Relaxed surfaces of BaPbLa2Ga2O8 (P21)

Miller indices refer to the conventional cell with roughly a = 5.9 Å, b = 10.0 Å, c = 7.2 Å, beta = 90.5°. A slab's termination, or an adsorbate's site, needn't be the most stable one. Unless it was free, the lattice is the bulk crystal's, which may come from another functional.

A (001) slab (4 Ba, 8 Ga, 8 La, 32 O and 4 Pb atoms), relaxed in r2SCAN:
56
Lattice="5.9365 0 0 0 10.0257 0 0 0 31.6181" pbc="T T F"
Ba 1.144 7.15 7.678
O 4.519 6.485 8.377
O 2.684 8.987 8.376
O 5.854 9.105 8.698
Ga 4.26 8.286 8.891
O 0.98 6.783 10.209
La 1.492 9.408 10.351
La 4.709 5.671 10.544
O 3.843 7.901 10.73
O 4.222 3.348 11.475
Pb 1.945 3.477 11.745
O 0.131 0.676 11.779
Ga 1.494 6.642 11.957
O 3.117 0.65 12.155
Ga 4.641 1.723 12.25
O 2.917 5.545 12.325
O 0.065 5.702 12.683
O 1.739 8.277 12.774
Pb 4.094 8.673 12.773
O 2.212 3.003 13.851
La 1.317 0.579 13.983
O 5.195 2.153 13.988
La 4.442 4.515 14.053
Ba 1.396 6.759 15.174
O 4.434 6.687 15.339
O 2.87 9.343 15.449
Ga 1.61 3.374 15.61
O 5.852 9.371 15.711
O 0.099 4.358 15.907
Ga 4.342 8.387 16.008
O 3.082 4.33 16.169
O 1.518 1.674 16.279
Ba 4.556 1.746 16.444
La 4.635 5.592 17.635
O 0.757 7.166 17.63
La 1.509 9.528 17.565
O 3.74 8.016 17.768
O 4.213 3.264 18.844
Pb 1.858 3.66 18.845
O 5.887 0.689 18.935
O 3.035 0.532 19.293
Ga 1.311 6.736 19.368
O 2.835 5.663 19.463
Ga 4.458 1.63 19.661
O 5.821 5.688 19.839
Pb 4.007 8.49 19.873
O 1.73 8.361 20.143
O 2.109 2.888 20.888
La 1.242 0.658 21.074
La 4.459 4.395 21.267
O 4.972 1.77 21.409
Ga 1.692 3.273 22.727
O 0.098 4.092 22.92
O 1.433 1.472 23.242
O 3.268 3.974 23.242
Ba 4.808 2.137 23.94

A (011) slab (4 Ba, 8 Ga, 8 La, 32 O and 4 Pb atoms), relaxed in r2SCAN with the first 20 atoms held:
56
Lattice="5.9365 0 0 0.0154 12.3645 0 0 0 27.4733" pbc="T T F"
Ga 1.584 0.493 11.59
La 4.604 3.406 11.896
La 1.333 9.625 11.948
Pb 4.09 7.148 11.987
O 1.738 7.049 12.312
Ga 1.38 5.241 12.502
O 1.528 11.914 13.161
Ba 4.525 12.024 13.238
O 2.864 4.533 13.372
O 0.05 4.772 13.706
O 2.918 9.515 13.768
O 5.88 9.64 14.023
O 4.198 2.249 14.227
Pb 1.846 2.588 14.235
Ga 4.353 8.998 14.808
Ba 1.426 7.172 15.081
O 4.424 7.21 15.209
La 1.535 10.897 15.435
La 4.417 4.732 15.458
Ga 4.557 1.499 15.882
O 2.62 5.075 8.157
O 5.809 5.311 8.366
O 4.251 10.76 8.43
Pb 2.067 10.148 8.531
Ba 1.188 3.098 8.852
Ga 4.211 4.726 8.918
O 4.362 2.857 9.24
La 1.429 6.472 9.52
La 4.352 0.462 9.755
Ga 4.749 9.642 9.822
O 0.32 8.615 9.862
O 3.16 8.7 10.179
O 2.102 11.63 10.203
O 3.754 5.413 10.685
O 0.784 4.544 10.936
O 0.091 1.435 11.132
O 5.203 10.908 11.101
O 3.146 1.469 11.501
O 0.055 0.385 15.764
O 2.956 0.609 16.066
O 2.232 3.552 16.168
O 3.845 9.807 16.421
O 0.812 8.882 16.715
O 5.1 2.743 17.106
O 0.16 5.634 17.234
La 1.371 1.398 17.548
Ga 1.71 4.688 17.584
O 3.274 5.677 17.627
La 4.557 7.806 17.713
O 1.5 11.457 18.032
Ga 1.24 9.631 18.391
Pb 4.059 10.931 18.48
O 1.478 3.449 18.937
O 2.888 9.096 18.961
Ba 4.813 4.115 19.092
O 5.585 9.291 19.198

A (10-1) slab (6 Ba, 12 Ga, 12 La, 48 O and 6 Pb atoms), relaxed in r2SCAN:
84
Lattice="9.3697 0 0 0 10.0257 0 0 0 29.6344" pbc="T T F"
O 6.562 5.309 8.243
La 4.414 5.852 8.249
O 1.715 9.484 8.289
O 4.719 8.098 8.364
Pb 2.638 1.357 8.686
O 7.806 8.252 8.998
Ga 3.041 8.461 9.006
Ga 7.432 6.528 9.303
Ba 7.426 3.167 9.508
O 2.459 6.749 9.47
O 0.917 2.379 9.649
O 4.009 4.311 9.846
O 8.766 5.549 10.125
La 6.123 9.357 10.107
O 3.465 9.772 10.326
O 8.048 0.688 10.609
La 1.566 4.645 10.556
Ba 0.404 8.49 10.616
O 6.305 6.909 10.827
O 5.512 1.878 11.047
Ga 0.115 1.683 11.218
Ga 4.482 3.36 11.375
O 8.877 3.321 11.832
O 2.811 2.912 11.988
Pb 4.543 6.503 12.115
O 5.554 4.443 12.442
O 0.94 0.687 12.496
La 7.943 5.527 12.542
La 3.36 0.504 12.59
O 1.064 5.611 12.633
O 5.688 9.418 12.561
O 8.545 7.929 12.906
Pb 6.771 1.55 12.993
O 2.418 8.359 13.397
Ga 6.899 8.395 13.538
Ga 1.848 6.682 13.889
O 5.987 6.807 13.892
Ba 1.343 3.267 14.067
O 4.832 2.039 14.172
O 7.811 4.415 14.621
La 0.453 9.44 14.61
O 3.222 5.699 14.651
O 2.492 0.686 14.984
La 5.261 4.427 15.024
O 7.273 9.428 15.013
O 0.882 7.052 15.462
Ba 4.371 8.28 15.568
Ga 3.866 1.669 15.745
O 9.097 1.794 15.742
Ga 8.185 3.382 16.096
O 3.296 3.346 16.237
Pb 8.313 6.563 16.641
O 6.539 2.916 16.728
O 4.651 0.598 17.001
La 2.354 5.517 17.045
La 7.141 0.514 17.092
O 0.026 4.405 17.074
O 4.774 5.7 17.138
O 0.161 9.456 17.192
Pb 1.171 1.49 17.52
O 2.903 7.925 17.646
O 6.207 8.333 17.802
Ga 1.232 8.373 18.26
Ga 5.6 6.695 18.416
O 0.203 6.891 18.587
O 8.779 1.896 18.807
Ba 5.31 3.477 19.018
O 7.036 5.7 19.025
La 4.149 9.658 19.078
O 2.249 4.759 19.309
O 6.318 0.536 19.509
La 8.961 4.344 19.527
O 1.705 9.324 19.788
O 4.797 7.392 19.985
Ba 7.658 8.179 20.127
O 3.255 1.736 20.164
Ga 7.652 1.515 20.332
O 7.278 3.239 20.636
Ga 2.674 3.448 20.629
Pb 3.077 6.37 20.948
O 0.995 3.085 21.271
O 3.999 4.471 21.346
O 8.522 0.296 21.391
La 1.3 0.839 21.385

A (11-1) slab (6 Ba, 12 Ga, 12 La, 48 O and 6 Pb atoms), relaxed in r2SCAN with the first 32 atoms held:
84
Lattice="9.3697 0 0 -3.771 11.0244 0 0 0 28.4054" pbc="T T F"
Ba 6.189 7.246 12.07
O -0.361 8.507 12.055
La 4.214 4.071 12.248
Pb 0.846 5.232 12.166
O 1.015 0.242 12.341
O 6.677 4.231 12.361
O 4.365 9.62 12.515
Ba 6.952 1.421 12.755
Ga 5.695 10.237 13.638
O 4.132 2.235 13.718
O 1.59 10.35 13.68
O 4.796 6.011 13.786
Ga 7.446 4.563 13.991
O 2.181 4.669 14.049
O 1.939 7.611 14.011
La 1.503 2.125 14.077
O -1.411 6.309 14.225
O -0.594 3.311 14.259
Ga 3.107 6.226 14.435
La -0.443 8.597 14.406
O -2.906 8.787 14.453
Ga 4.435 0.636 14.606
O 8.953 0.532 14.805
O 2.746 0.004 14.867
Pb 2.925 9.294 15.338
O 6.527 4.256 15.618
O 5.603 1.221 15.931
La 6.039 6.8 15.907
Ba 0.59 5.34 16.239
O 3.41 6.6 16.225
Pb 4.617 3.326 16.336
La 7.985 2.164 16.418
Ba 2.228 9.6 8.059
O 2.75 5.915 8.25
O 6.288 2.732 8.386
La 0.55 6.019 8.4
O 4.454 0.498 8.516
Ba 3.566 3.101 8.575
O 0.36 4.025 9.208
O 0.83 8.164 9.391
O 1.556 1.224 9.5
Ga 5.79 1.311 9.483
Ga 3.686 6.527 9.731
O 3.996 8.342 9.809
O -1.294 6.394 9.876
La 7.118 4.09 10.004
O -2.11 9.352 10.032
O 4.97 5.275 10.138
O 2.856 10.844 10.213
Ga 0.693 2.585 10.343
Ga -0.789 8.13 10.293
La 5.28 10.559 10.386
O 8.375 2.015 10.737
O 5.086 2.403 10.807
Pb 2.978 0.153 10.871
O 2.618 6.349 11.321
O 1.858 3.243 11.631
La 2.234 8.756 11.744
O 1.073 2.402 16.516
O 1.036 9.412 16.541
O -1.115 7.642 16.58
Ba -2.339 10.638 16.993
O -0.981 4.185 17.842
Ga 0.164 8.257 17.783
O 5.524 8.449 17.864
O 7.926 0.397 18.119
O 3.249 1.374 18.061
O 6.009 2.628 18.142
O 5.486 5.548 18.056
La 5.165 0.276 18.185
Ga 1.957 2.651 18.159
O 2.266 4.444 18.422
La 3.371 6.559 18.478
O 0.864 6.756 18.556
Ga 6.653 4.281 18.693
Ga 4.392 9.657 18.718
O 2.773 8.935 18.923
O -0.686 9.487 18.859
O 0.783 2.423 19.615
Pb -2.38 8.338 19.735
La 0.129 4.778 19.779
O 5.657 10.124 20.04
Pb 8.54 1.18 20.274
O 7.395 4.546 20.345
